Relaxed surfaces of KYO2 (R-3m)

Miller indices refer to the conventional cell with roughly a = 3.4 Å, c = 18.4 Å. A slab's termination, or an adsorbate's site, needn't be the most stable one. Unless it was free, the lattice is the bulk crystal's, which may come from another functional.

A (10-14) slab (8 K, 16 O and 8 Y atoms), relaxed in r2SCAN+rVV10 with the first 8 atoms held:
32
Lattice="3.4453 0 0 0 7.332 0 0 0 33.523" pbc="T T F"
O 1.723 2.157 15.299
K 0 0 15.508
Y 0 3.666 15.508
O 1.723 5.175 15.718
O 0 3.776 17.805
K 1.723 1.619 18.015
Y 1.723 5.285 18.015
O 0 6.794 18.224
K 1.723 2.452 7.774
O 0 4.663 7.909
Y 1.723 6.055 8.119
O 0 0.283 8.202
O 1.723 6.26 10.294
Y 0 0.476 10.469
K 0 4.07 10.515
O 1.723 1.948 10.696
O 0 0.543 12.781
Y 1.723 2.045 13.006
K 1.723 5.718 12.989
O 0 3.553 13.217
O 1.723 5.398 20.306
K 0 3.233 20.534
Y 0 6.906 20.517
O 1.723 1.075 20.742
O 0 7.002 22.827
K 1.723 4.881 23.008
Y 1.723 1.143 23.054
O 0 2.691 23.229
O 1.723 1.336 25.321
Y 0 2.896 25.404
O 1.723 4.288 25.614
K 0 6.499 25.749
